Relaxed surfaces of Zn5Cu9 (R-3m)

Miller indices refer to the conventional cell with roughly a = 2.6 Å, c = 90.7 Å. A slab's termination, or an adsorbate's site, needn't be the most stable one. Unless it was free, the lattice is the bulk crystal's, which may come from another functional.

A (0001) slab (9 Cu and 5 Zn atoms), relaxed in r2SCAN with the first 8 atoms held:
14
Lattice="2.5977 0 0 -1.2988 2.2496 0 0 0 41.2446" pbc="T T F"
Cu 0 0 13.318
Cu 1.299 0.75 15.347
Zn 0 1.5 17.457
Cu 0 0 19.566
Cu 1.299 0.75 21.596
Zn 0 1.5 23.704
Cu 0 0 25.813
Cu 1.299 0.75 27.844
Cu 0 0 7.131
Cu 1.299 0.75 9.129
Zn 0 1.5 11.218
Zn 0 1.5 29.951
Cu 0 0 32.054
Zn 1.299 0.75 34.213

A (0001) slab (9 Cu and 5 Zn atoms), relaxed in r2SCAN with the first 8 atoms held:
14
Lattice="2.5977 0 0 -1.2988 2.2496 0 0 0 41.2398" pbc="T T F"
Zn 0 0 13.316
Cu 1.299 0.75 15.425
Cu 0 1.5 17.454
Zn 0 0 19.564
Cu 1.299 0.75 21.674
Cu 0 1.5 23.703
Zn 0 0 25.812
Cu 1.299 0.75 27.92
Zn 0 0 7.035
Cu 1.299 0.75 9.192
Cu 0 1.5 11.213
Cu 0 1.5 29.944
Zn 0 0 32.044
Cu 1.299 0.75 34.133
